Relaxed crystal structures

Fe3Al (I4/mmm), relaxed in r2SCAN:
{"group": "I4/mmm", "cell": {"a": 3.896, "c": 6.393}, "sites": [["Al", "2a", 0, 0, 0], ["Fe", "2b", 0, 0, 0.5], ["Fe", "4d", 0, 0.5, 0.25]]}

Fe3Al (I4/mmm), relaxed in r2SCAN:
{"group": "I4/mmm", "cell": {"a": 4.228, "c": 5.426}, "sites": [["Al", "2a", 0, 0, 0], ["Fe", "2b", 0, 0, 0.5], ["Fe", "4d", 0, 0.5, 0.25]]}
